Relaxed structures from a DFT study of interstitial H near the interface of SiO2 on Si0.75Ge0.25(001) strained to Si

They can include metastable forms and reference structures, such as a clean host or a free molecule. Learned potentials proposed many of the starting structures, and made any amorphous part.

A periodic cell (Ge20H7O69Si113, charge +1), relaxed in r2SCAN:
209
Lattice="10.8886 0 0 0 10.8886 0 0.5327 0.1803 30.2467" pbc="T T T"
O 2.817 8.195 0.123
O 8.334 2.698 0.23
Si 4.396 4.112 0.616
Si 1.671 7.091 0.57
Si 3.942 9.307 0.61
Si 1.257 1.23 0.695
Si 7.25 1.573 0.766
Si 9.446 3.778 0.811
Si 7.426 7.356 0.764
Si 9.107 9.076 0.892
Si 2.82 5.417 1.834
Si 2.829 0.024 1.947
Si 5.57 8.207 1.945
Si 5.669 2.769 2.037
Si 8.324 5.51 1.957
Si 0.126 8.184 1.968
Si 0.065 2.618 2.145
Si 8.276 10.881 2.134
Si 4.206 1.402 3.308
Si 1.508 4.077 3.304
Si 4.202 6.773 3.257
Si 1.477 9.559 3.342
Si 6.991 4.147 3.385
Si 9.69 6.804 3.369
Si 6.84 9.548 3.418
Si 9.643 1.297 3.518
Si 2.876 2.763 4.699
Ge 0.144 5.413 4.75
Ge 5.535 5.447 4.738
Si 2.872 8.17 4.65
Si 8.294 8.188 4.71
Ge 5.497 0.031 4.786
Si 8.315 2.763 4.768
Ge 0.134 10.826 4.841
Ge 1.526 1.403 6.148
Si 4.191 4.079 6.148
Ge 1.536 6.837 6.125
Ge 6.943 6.84 6.142
Si 4.151 9.503 6.137
Ge 6.933 1.415 6.164
Si 9.661 4.067 6.171
Si 9.612 9.482 6.184
Si 11.015 2.732 7.549
Si 5.551 2.762 7.541
Si 2.87 5.448 7.533
Si 8.305 5.435 7.517
Si 5.543 8.198 7.521
Si 11.005 8.158 7.525
Si 2.846 10.879 7.529
Si 8.293 10.891 7.537
Si 4.189 1.386 8.865
Si 9.638 1.376 8.908
Si 1.513 4.075 8.887
Si 6.949 4.09 8.894
Si 4.204 6.835 8.903
Si 9.653 6.797 8.876
Si 1.477 9.521 8.882
Si 6.916 9.541 8.887
Si 8.296 8.169 10.212
Si 2.883 2.745 10.262
Si 8.3 2.752 10.285
Ge 5.574 5.446 10.285
Ge 11.005 5.41 10.266
Si 2.851 8.206 10.268
Ge 5.527 10.917 10.265
Ge 10.995 10.868 10.289
Si 9.594 9.481 11.638
Ge 1.534 1.379 11.673
Ge 6.892 1.424 11.697
Si 4.218 4.075 11.687
Si 9.656 4.071 11.698
Ge 1.514 6.8 11.668
Ge 6.977 6.84 11.69
Si 4.165 9.574 11.676
Si 11.04 2.727 13.043
Si 10.936 8.113 12.999
Si 5.558 8.245 12.991
Si 8.224 10.832 12.98
Si 2.912 5.44 13.061
Si 8.336 5.44 13.09
Si 2.859 10.913 13.128
Si 5.537 2.791 13.155
Si 9.606 1.297 14.244
Si 1.418 9.44 14.307
Si 1.555 4.067 14.402
Si 4.269 6.895 14.364
Si 6.88 9.539 14.423
Si 6.976 4.144 14.497
Si 9.648 6.81 14.492
Si 4.184 1.429 14.554
Si 10.898 10.762 15.581
Si 8.374 2.661 15.694
Si 2.806 8.169 15.69
Ge 11.091 5.423 15.81
Ge 5.77 5.75 15.836
Si 8.275 8.232 15.796
Si 3.026 2.984 15.939
Ge 5.58 10.93 15.899
O 1.073 0.904 16.286
Si 10.076 3.63 16.973
Si 7.3 1.175 17.148
Si 4.209 4.613 17.078
Si 1.817 6.587 17.114
Si 3.953 9.627 17.083
Si 9.42 9.77 17.092
Si 0.81 2.019 17.433
O 2.318 2.636 17.439
Ge 6.939 7.197 17.489
O 3.029 5.618 17.643
O 8.369 10.917 17.647
H 3.021 10.551 17.787
O 5.019 3.993 18.348
H 9.645 3.997 18.334
O 1.11 7.234 18.429
O 9.996 8.985 18.416
O 6.807 2.027 18.452
Si 5.34 8.586 18.598
O 11.198 1.223 18.753
Si 6.325 3.428 19.104
O 7.551 4.497 19.144
O 9.597 6.434 19.181
Si 10.638 7.689 19.161
Si 8.014 6.05 19.364
O 5.931 9.881 19.443
O 4.76 7.554 19.749
Si 10.922 1.26 20.339
O 5.854 3.143 20.61
O 9.334 1.205 20.716
O 11.05 8.154 20.657
O 0.673 2.631 20.876
Si 5.637 10.438 20.94
O 4.65 0.824 21.012
O 7.748 6.366 20.953
O 0.705 10.803 20.962
O 3.263 3.01 21.238
Si 4.563 7.7 21.353
Si 4.719 2.379 21.459
O 1.585 5 21.618
Si 10.939 9.463 21.597
O 7.038 10.916 21.566
O 3.036 7.303 21.71
Si 8.594 0.271 21.825
Si 1.779 3.379 21.773
O 4.931 9.228 21.768
O 9.357 9.733 21.857
O 5.518 6.702 22.187
Si 7.017 6.148 22.384
Si 2.332 6.105 22.531
O 7.006 4.591 22.858
O 5.216 2.565 22.996
O 0.791 9.193 23.004
O 8.732 0.973 23.273
O 1.513 2.862 23.282
O 3.482 5.28 23.324
O 7.699 7.013 23.583
O 1.354 6.718 23.66
Si 6.217 3.541 23.816
H 1.99 3.271 24.01
Si 0.669 8.087 24.164
O 10.025 7.771 24.481
Si 8.087 1.241 24.713
O 7.219 2.602 24.674
O 5.359 4.41 24.886
Si 3.94 5.166 24.855
Si 8.583 7.248 24.909
O 7.18 10.847 25.179
O 2.769 4.262 25.534
O 4.069 6.626 25.533
O 1.348 8.645 25.512
O 9.327 1.455 25.74
O 8.713 5.844 25.726
O 7.972 8.395 25.902
O 5.446 8.884 26.015
H 2.814 10.631 26.119
Si 6.905 9.585 26.157
O 0.779 2.72 26.357
Si 4.549 7.682 26.659
Si 2.148 9.442 26.654
Si 10.17 2.292 26.818
Si 2.062 3.596 26.816
O 9.368 3.649 27.187
Si 8.974 5.228 27.196
O 3.241 8.41 27.291
O 3.143 2.624 27.523
O 5.329 4.145 27.645
O 7.035 10.185 27.69
O 1.646 4.788 27.816
O 5.396 6.837 27.763
O 1.079 9.952 27.796
O 10.198 6.066 27.888
O 5.396 1.447 27.981
O 10.371 1.243 28.073
O 7.621 5.401 28.058
Si 4.579 2.826 28.233
Si 6.034 5.452 28.321
Si 6.176 0.234 28.724
Si 0.583 5.547 28.76
H 8.987 9.725 28.813
Si 11.058 10.851 28.751
O 9.803 9.813 29.341
O 1.372 6.757 29.488
H 7.731 7.386 29.55
O 5.124 10.177 29.508
O 7.261 0.903 29.71
H 2.29 2.237 29.837
O 4.375 3.136 29.815
O 10.897 4.474 29.813
O 5.777 5.363 29.927
O 0.829 0.275 30.169

A periodic cell (Ge20H7O69Si113, charge -1), relaxed in r2SCAN:
209
Lattice="10.8886 0 0 0 10.8886 0 0.5327 0.1803 30.2467" pbc="T T T"
O 8.287 2.689 0.246
O 2.786 8.161 0.164
Si 1.177 1.107 0.62
Si 4.355 4.119 0.639
Si 1.612 7.101 0.651
Si 3.91 9.27 0.662
Si 7.23 1.538 0.787
Si 9.407 3.747 0.841
Si 7.43 7.325 0.899
Si 9.099 8.994 0.864
Si 2.77 5.392 1.873
Si 5.63 2.738 2.048
Si 8.287 5.441 2.035
Si 5.524 8.158 1.996
Si 2.742 10.853 1.965
Si 10.907 2.515 2.114
Si 0.035 8.149 2.051
Si 8.256 10.782 2.101
Si 4.142 1.363 3.304
Si 1.456 3.992 3.298
Si 4.149 6.744 3.301
Si 6.949 4.086 3.431
Si 9.671 6.732 3.418
Si 1.425 9.493 3.389
Si 6.806 9.529 3.418
Si 9.564 1.236 3.507
Si 2.833 2.717 4.709
Si 2.823 8.122 4.699
Si 8.261 8.153 4.698
Si 8.266 2.699 4.796
Ge 0.093 5.31 4.773
Ge 5.495 5.41 4.763
Ge 10.964 10.792 4.848
Ge 5.428 10.866 4.783
Ge 1.479 6.763 6.139
Ge 6.914 6.814 6.15
Ge 1.477 1.36 6.159
Ge 6.871 1.352 6.174
Si 4.148 4.038 6.162
Si 9.615 3.995 6.208
Si 9.565 9.437 6.192
Si 4.104 9.463 6.169
Si 8.266 5.398 7.527
Si 10.961 8.111 7.53
Si 5.511 8.161 7.538
Si 2.799 10.841 7.547
Si 8.246 10.843 7.549
Si 5.512 2.72 7.552
Si 10.977 2.679 7.579
Si 2.831 5.406 7.553
Si 9.596 1.327 8.925
Si 4.147 1.352 8.878
Si 1.476 4.033 8.906
Si 6.912 4.053 8.902
Si 4.169 6.798 8.914
Si 9.611 6.761 8.89
Si 1.433 9.477 8.891
Si 6.881 9.499 8.908
Si 8.263 8.134 10.234
Si 2.851 2.712 10.282
Si 8.269 2.722 10.294
Ge 5.541 5.413 10.297
Ge 10.972 5.38 10.277
Si 2.819 8.176 10.277
Ge 10.956 10.823 10.305
Ge 5.492 10.886 10.275
Ge 1.499 1.344 11.684
Ge 6.86 1.398 11.705
Si 4.188 4.047 11.702
Si 9.625 4.042 11.71
Ge 1.484 6.771 11.677
Ge 6.944 6.807 11.708
Si 9.562 9.446 11.662
Si 4.134 9.546 11.688
Si 10.914 8.085 13.016
Si 5.532 8.224 13.004
Si 8.196 10.812 12.991
Si 11.016 2.704 13.054
Si 2.886 5.419 13.074
Si 8.311 5.415 13.106
Si 2.833 10.888 13.141
Si 5.515 2.771 13.167
Si 9.581 1.278 14.253
Si 1.395 9.416 14.322
Si 1.531 4.05 14.416
Si 4.246 6.875 14.377
Si 6.854 9.525 14.435
Si 6.953 4.126 14.515
Si 9.627 6.787 14.506
Si 4.162 1.412 14.562
Si 10.882 10.752 15.586
Si 8.359 2.646 15.707
Si 2.791 8.153 15.705
Ge 11.074 5.409 15.832
Si 8.265 8.229 15.8
Si 3.018 2.976 15.942
Ge 5.757 5.747 15.853
Ge 5.561 10.922 15.915
O 1.065 0.895 16.284
Si 10.062 3.611 16.99
Si 4.199 4.604 17.09
Si 1.806 6.574 17.13
Si 3.934 9.617 17.097
Si 9.408 9.767 17.099
Si 7.285 1.169 17.165
Si 0.806 2.007 17.434
O 2.314 2.623 17.446
Ge 6.931 7.209 17.495
O 3.013 5.599 17.664
O 8.352 10.908 17.663
H 2.999 10.536 17.804
O 5.011 3.981 18.359
H 9.636 3.962 18.357
O 1.112 7.237 18.446
O 9.992 8.986 18.422
O 6.812 2.034 18.469
Si 5.342 8.605 18.608
O 11.213 1.207 18.755
Si 6.329 3.44 19.112
O 7.547 4.52 19.139
O 9.601 6.437 19.176
Si 10.637 7.696 19.172
Si 8.013 6.073 19.368
O 5.922 9.914 19.445
O 4.788 7.569 19.763
Si 10.959 1.263 20.346
O 5.881 3.174 20.625
O 9.372 1.214 20.718
O 11.044 8.166 20.665
O 0.731 2.636 20.856
O 7.763 6.407 20.951
Si 5.661 10.463 20.954
O 0.741 10.805 20.965
O 4.691 0.859 21.05
O 3.3 3.037 21.265
Si 4.585 7.721 21.368
Si 4.759 2.416 21.498
Si 10.973 9.471 21.621
O 7.081 10.91 21.553
O 1.594 5.01 21.664
O 3.061 7.303 21.7
Si 8.629 0.298 21.846
Si 1.808 3.389 21.793
O 4.938 9.257 21.77
O 9.401 9.765 21.902
O 5.553 6.745 22.203
Si 7.059 6.207 22.405
Si 2.379 6.112 22.558
O 7.057 4.646 22.856
O 5.278 2.613 23.02
O 0.861 9.192 22.997
O 8.753 1.044 23.261
O 1.525 2.823 23.274
O 3.547 5.271 23.297
O 7.742 7.09 23.578
O 1.455 6.751 23.71
Si 6.28 3.601 23.835
H 1.853 3.263 24.063
Si 0.735 8.117 24.198
O 10.092 7.745 24.431
Si 8.156 1.311 24.732
O 7.295 2.68 24.681
Si 4.006 5.235 24.841
O 5.424 4.476 24.891
Si 8.63 7.334 24.916
O 7.235 10.936 25.182
O 4.14 6.724 25.426
O 1.362 8.729 25.536
H 3.191 10.468 25.525
O 2.837 4.406 25.57
O 9.416 1.533 25.714
O 8.679 5.945 25.75
O 8.097 8.534 25.865
O 5.585 8.859 25.892
O 0.781 2.981 26.126
Si 6.973 9.66 26.159
Si 2.395 9.621 26.421
Si 4.639 7.737 26.589
Si 10.254 2.451 26.743
Si 2.048 3.729 26.797
O 9.361 3.746 27.113
Si 8.945 5.306 27.214
O 3.37 8.545 27.183
O 3.066 2.705 27.517
O 1.648 10.59 27.47
O 5.293 4.139 27.659
O 5.389 6.834 27.713
O 6.905 10.241 27.668
O 1.586 4.863 27.835
O 10.152 6.13 27.932
O 5.255 1.433 28.019
O 10.671 1.563 28.017
O 7.581 5.399 28.063
O 10.14 9.855 28.121
Si 4.499 2.843 28.256
Si 5.996 5.454 28.329
Si 11.258 10.975 28.403
Si 6.1 0.246 28.755
Si 0.525 5.596 28.812
H 9.742 9.478 28.948
O 1.336 6.771 29.554
O 5.099 10.163 29.577
O 7.166 0.976 29.707
H 7.653 7.235 29.722
O 4.302 3.168 29.833
O 10.829 4.509 29.845
H 2.307 2.209 29.895
O 5.705 5.376 29.926
O 0.839 0.206 29.96

A periodic cell (Ge20H7O69Si113, net moment 1 μB), relaxed in r2SCAN:
209
Lattice="10.8886 0 0 0 10.8886 0 0.5327 0.1803 30.2467" pbc="T T T"
O 2.834 8.161 0.172
O 8.292 2.729 0.268
Si 1.089 1.087 0.506
Si 4.365 4.115 0.608
Si 1.648 7.1 0.588
Si 3.933 9.302 0.628
Si 9.159 9.096 0.73
Si 7.247 1.556 0.752
Si 9.432 3.783 0.816
Si 7.454 7.371 0.79
Si 2.732 0.018 1.896
Si 2.803 5.415 1.858
Si 5.639 2.746 2.03
Si 8.295 5.503 1.989
Si 0.079 8.184 1.982
Si 5.576 8.191 1.962
Si 0.084 2.567 2.076
Si 8.299 10.836 2.09
Si 4.151 1.371 3.264
Si 1.483 4.038 3.28
Si 4.19 6.773 3.26
Si 1.46 9.533 3.329
Si 6.966 4.12 3.379
Si 9.687 6.783 3.378
Si 6.849 9.551 3.401
Si 9.629 1.292 3.463
Si 2.858 2.741 4.694
Ge 0.131 5.379 4.749
Ge 5.522 5.437 4.746
Si 2.858 8.163 4.67
Si 8.289 8.18 4.715
Si 8.305 2.742 4.766
Ge 0.111 10.818 4.825
Ge 5.472 10.907 4.76
Ge 1.506 1.383 6.139
Ge 6.912 1.393 6.148
Si 4.176 4.063 6.14
Ge 1.52 6.81 6.12
Ge 6.936 6.829 6.141
Si 4.148 9.496 6.137
Si 9.649 4.046 6.171
Si 9.603 9.475 6.181
Si 5.544 2.75 7.543
Si 2.861 5.433 7.542
Si 8.298 5.423 7.525
Si 10.999 8.145 7.53
Si 5.536 8.187 7.532
Si 2.837 10.868 7.536
Si 8.276 10.879 7.542
Si 11.005 2.714 7.56
Si 4.181 1.378 8.869
Si 9.626 1.361 8.914
Si 1.506 4.059 8.894
Si 6.942 4.077 8.897
Si 4.197 6.822 8.908
Si 9.645 6.788 8.882
Si 1.473 9.505 8.887
Si 6.91 9.527 8.896
Si 8.291 8.158 10.23
Si 2.879 2.735 10.279
Si 8.294 2.743 10.3
Ge 5.57 5.436 10.298
Ge 11.001 5.402 10.278
Si 2.846 8.194 10.284
Ge 5.521 10.908 10.276
Ge 10.989 10.854 10.3
Ge 1.529 1.367 11.685
Ge 6.887 1.415 11.711
Si 4.216 4.067 11.702
Si 9.652 4.062 11.711
Ge 1.511 6.789 11.683
Ge 6.973 6.829 11.707
Si 9.594 9.469 11.656
Si 4.163 9.565 11.689
Si 10.938 8.103 13.023
Si 5.557 8.239 13.011
Si 8.224 10.825 12.998
Si 11.039 2.72 13.06
Si 2.912 5.433 13.083
Si 8.336 5.432 13.111
Si 2.858 10.904 13.146
Si 5.538 2.785 13.175
Si 9.607 1.29 14.263
Si 1.422 9.431 14.331
Si 1.554 4.06 14.423
Si 4.269 6.889 14.386
Si 6.884 9.531 14.443
Si 6.978 4.139 14.521
Si 9.65 6.8 14.516
Si 4.185 1.422 14.571
Si 10.901 10.757 15.603
Si 8.382 2.656 15.719
Si 2.811 8.164 15.719
Ge 11.095 5.413 15.841
Si 8.281 8.227 15.819
Ge 5.777 5.754 15.86
Ge 5.584 10.925 15.92
Si 3.03 2.979 15.958
O 1.077 0.898 16.307
Si 10.086 3.615 17.007
Si 4.214 4.611 17.095
Si 1.819 6.585 17.148
Si 3.964 9.621 17.111
Si 9.428 9.763 17.119
Si 7.304 1.171 17.172
Si 0.823 2.001 17.471
O 2.328 2.626 17.457
Ge 6.95 7.196 17.516
O 3.032 5.61 17.664
O 8.375 10.912 17.662
H 3.028 10.549 17.803
O 5.031 3.984 18.353
H 9.654 3.989 18.364
O 10.009 8.983 18.438
O 6.815 2.026 18.471
O 1.119 7.235 18.462
Si 5.36 8.594 18.631
O 0.343 1.198 18.788
Si 6.337 3.431 19.122
O 7.565 4.499 19.133
O 9.609 6.442 19.207
Si 10.651 7.698 19.207
Si 8.029 6.047 19.395
O 5.962 9.892 19.458
O 4.785 7.561 19.774
Si 10.959 1.254 20.385
O 5.871 3.168 20.626
O 9.368 1.2 20.74
O 11.063 8.17 20.694
O 0.712 2.639 20.881
O 4.685 0.844 21.001
O 7.755 6.344 20.974
Si 5.669 10.456 20.961
O 0.737 10.801 21.018
O 3.285 3.025 21.249
Si 4.583 7.714 21.385
Si 4.74 2.392 21.48
O 7.073 10.923 21.581
O 1.593 5.014 21.663
O 3.06 7.303 21.72
Si 10.968 9.464 21.672
Si 1.804 3.392 21.803
O 4.942 9.251 21.774
Si 8.627 0.287 21.875
O 9.386 9.744 21.91
O 5.55 6.734 22.214
Si 7.039 6.154 22.427
Si 2.367 6.112 22.574
O 6.998 4.598 22.891
O 5.247 2.551 23.008
O 0.822 9.183 23.067
O 8.773 1.017 23.297
O 1.537 2.842 23.292
O 3.531 5.26 23.311
O 7.753 7.021 23.588
O 1.443 6.744 23.728
Si 6.233 3.528 23.853
H 1.923 3.276 24.06
Si 0.722 8.094 24.265
O 10.08 7.708 24.504
O 7.245 2.604 24.695
Si 8.138 1.254 24.761
O 5.348 4.363 24.919
Si 3.949 5.155 24.862
Si 8.617 7.255 24.941
O 7.221 10.849 25.153
O 2.738 4.309 25.528
O 4.117 6.619 25.498
O 1.365 8.659 25.614
O 9.348 1.489 25.791
O 8.675 5.848 25.755
O 8.017 8.419 25.892
O 5.505 8.843 25.92
Si 6.934 9.594 26.143
H 2.921 10.573 26.078
O 0.757 2.785 26.307
Si 4.615 7.675 26.62
Si 2.228 9.463 26.748
Si 2.034 3.62 26.81
Si 10.196 2.298 26.904
O 9.375 3.674 27.21
Si 8.979 5.235 27.221
H 10.08 10.217 27.236
O 3.338 8.382 27.294
O 3.137 2.658 27.488
O 6.924 10.207 27.649
O 5.347 4.133 27.675
O 5.461 6.822 27.723
O 1.643 4.792 27.847
O 10.208 6.094 27.877
O 5.335 1.449 28.024
O 1.397 10.009 28.007
O 7.644 5.383 28.121
O 10.478 1.403 28.207
Si 4.543 2.837 28.242
Si 6.054 5.447 28.333
Si 10.795 10.627 28.493
Si 6.15 0.234 28.722
Si 0.573 5.574 28.761
O 9.8 9.574 29.388
O 1.382 6.761 29.505
H 7.679 7.307 29.611
O 5.13 10.175 29.556
O 7.223 0.937 29.702
H 2.239 2.103 29.716
O 4.293 3.167 29.822
O 10.859 4.54 29.842
O 5.744 5.372 29.938
O 0.599 0.199 30.126

A periodic cell (Ge20H7O69Si113, charge -1), relaxed in r2SCAN:
209
Lattice="10.8886 0 0 0 10.8886 0 0.5327 0.1803 30.2467" pbc="T T T"
O 2.857 8.17 0.166
O 8.351 2.719 0.259
O 0.073 10.823 0.419
Si 1.686 7.099 0.628
Si 4.35 4.114 0.668
Si 3.99 9.268 0.679
Si 9.757 9.687 0.706
Si 1.171 1.071 0.793
Si 7.271 1.581 0.772
Si 7.63 7.505 0.8
Si 9.458 3.794 0.859
Si 2.828 5.433 1.902
Si 8.296 5.535 1.943
Si 5.654 8.139 1.929
Si 5.675 2.764 2.043
Si 0.138 8.184 2.003
Si 2.858 10.869 2.011
Si 8.317 10.884 2.106
Si 0.108 2.64 2.172
Si 4.233 1.386 3.332
Si 4.24 6.793 3.286
Si 1.525 4.083 3.355
Si 7.022 4.136 3.386
Si 9.695 6.787 3.353
Si 1.524 9.5 3.397
Si 6.887 9.532 3.373
Si 9.639 1.322 3.52
Si 2.904 2.753 4.721
Ge 5.562 5.433 4.743
Si 2.921 8.158 4.713
Si 8.325 8.187 4.694
Si 8.335 2.772 4.796
Ge 0.154 5.433 4.77
Ge 0.142 10.821 4.825
Ge 5.56 10.903 4.777
Ge 1.537 1.387 6.15
Ge 6.972 6.84 6.137
Ge 6.962 1.407 6.18
Si 4.22 4.074 6.164
Si 9.684 4.076 6.191
Ge 1.56 6.828 6.157
Si 4.205 9.51 6.158
Si 9.633 9.476 6.183
Si 8.325 5.441 7.531
Si 0.135 8.159 7.538
Si 5.58 8.19 7.537
Si 2.872 10.876 7.535
Si 8.318 10.879 7.549
Si 0.147 2.725 7.557
Si 5.577 2.753 7.554
Si 2.893 5.436 7.554
Si 4.207 1.384 8.877
Si 9.66 1.368 8.917
Si 1.535 4.061 8.902
Si 6.972 4.087 8.903
Si 4.229 6.829 8.913
Si 9.672 6.799 8.891
Si 1.502 9.517 8.89
Si 6.945 9.531 8.904
Si 8.318 8.164 10.234
Si 2.903 2.736 10.28
Si 8.321 2.746 10.294
Ge 5.594 5.438 10.297
Ge 11.023 5.402 10.274
Si 2.871 8.199 10.277
Ge 5.545 10.907 10.272
Ge 11.017 10.86 10.299
Ge 1.551 1.37 11.688
Ge 6.909 1.416 11.705
Si 4.237 4.069 11.701
Si 9.674 4.064 11.708
Ge 1.532 6.791 11.676
Ge 6.994 6.831 11.705
Si 9.617 9.476 11.654
Si 4.183 9.567 11.686
Si 10.953 8.101 13.012
Si 5.571 8.236 13.003
Si 8.241 10.825 12.993
Si 11.055 2.718 13.054
Si 2.927 5.432 13.074
Si 8.351 5.429 13.103
Si 2.875 10.902 13.141
Si 5.554 2.781 13.167
Si 9.62 1.29 14.258
Si 1.432 9.43 14.32
Si 1.568 4.058 14.414
Si 4.279 6.889 14.377
Si 6.893 9.528 14.433
Si 6.991 4.133 14.51
Si 9.661 6.799 14.504
Si 4.199 1.42 14.566
Si 10.909 10.751 15.59
Si 8.386 2.65 15.711
Si 2.812 8.156 15.707
Ge 11.103 5.411 15.825
Ge 5.781 5.741 15.844
Si 8.283 8.218 15.808
Si 3.037 2.973 15.948
Ge 5.592 10.917 15.912
O 1.087 0.885 16.307
Si 10.089 3.617 16.99
Si 4.218 4.604 17.081
Si 1.824 6.574 17.132
Si 3.964 9.61 17.095
Si 9.429 9.755 17.098
Si 7.311 1.159 17.159
Si 0.824 2.006 17.447
O 2.332 2.623 17.452
Ge 6.947 7.18 17.504
O 3.039 5.606 17.66
O 8.381 10.903 17.661
H 3.039 10.533 17.811
O 5.03 3.977 18.347
H 9.666 3.982 18.355
O 10.006 8.967 18.421
O 6.816 2.008 18.465
O 1.114 7.21 18.454
Si 5.344 8.563 18.609
O 11.216 1.209 18.768
Si 6.33 3.41 19.111
O 7.558 4.477 19.156
O 9.595 6.423 19.206
Si 10.639 7.676 19.178
Si 8.011 6.034 19.388
O 5.932 9.865 19.447
O 4.766 7.538 19.766
Si 10.91 1.254 20.35
O 5.843 3.127 20.61
O 9.315 1.196 20.691
O 11.043 8.151 20.671
O 0.646 2.63 20.888
Si 5.618 10.437 20.935
O 4.621 0.816 20.981
O 7.735 6.337 20.973
O 0.683 10.798 20.985
O 3.236 3.002 21.187
Si 4.688 2.37 21.442
Si 4.558 7.695 21.371
O 1.577 4.997 21.607
Si 10.909 9.457 21.617
O 7.012 10.933 21.554
O 3.03 7.295 21.714
Si 8.572 0.275 21.815
Si 1.769 3.378 21.77
O 4.909 9.233 21.766
O 9.321 9.727 21.831
O 5.521 6.719 22.214
Si 7.009 6.128 22.416
Si 2.313 6.1 22.538
O 6.95 4.566 22.857
O 5.151 2.556 22.982
O 0.739 9.19 23.026
O 8.721 0.987 23.246
O 1.532 2.85 23.273
O 3.458 5.277 23.331
O 1.304 6.712 23.631
O 7.725 6.961 23.603
Si 6.16 3.515 23.819
H 1.957 3.274 24.027
Si 0.649 8.078 24.195
O 10.01 7.768 24.538
O 7.155 2.559 24.645
Si 8.073 1.229 24.701
O 5.309 4.376 24.892
Si 3.898 5.15 24.875
Si 8.568 7.226 24.964
O 7.199 10.807 25.13
O 2.713 4.255 25.527
O 4.048 6.607 25.534
O 1.4 8.615 25.496
O 9.311 1.53 25.681
O 8.707 5.829 25.78
O 7.906 8.366 25.907
O 5.418 8.858 25.962
H 2.886 10.573 26.073
Si 6.864 9.584 26.159
O 0.725 2.76 26.357
Si 4.547 7.666 26.66
Si 2.177 9.434 26.665
Si 10.133 2.283 26.849
Si 2.005 3.615 26.838
H 9.706 9.916 26.868
O 9.335 3.639 27.243
Si 8.954 5.218 27.266
O 3.251 8.385 27.307
O 3.083 2.65 27.542
O 6.901 10.247 27.638
O 5.272 4.138 27.697
O 1.615 4.836 27.807
O 5.399 6.822 27.751
O 1.138 9.968 27.78
O 10.173 6.064 27.948
O 10.328 1.175 28.02
Si 10.468 10.417 28.014
O 5.297 1.459 28.073
O 7.583 5.367 28.093
Si 4.492 2.84 28.306
Si 6.001 5.442 28.365
Si 6.145 0.254 28.765
Si 0.577 5.566 28.811
O 9.871 9.719 29.347
O 1.397 6.752 29.537
O 5.148 10.175 29.587
O 7.247 0.969 29.696
H 7.738 7.343 29.654
H 2.144 1.839 29.761
O 4.231 3.176 29.875
O 10.921 4.474 29.854
O 5.711 5.357 29.956
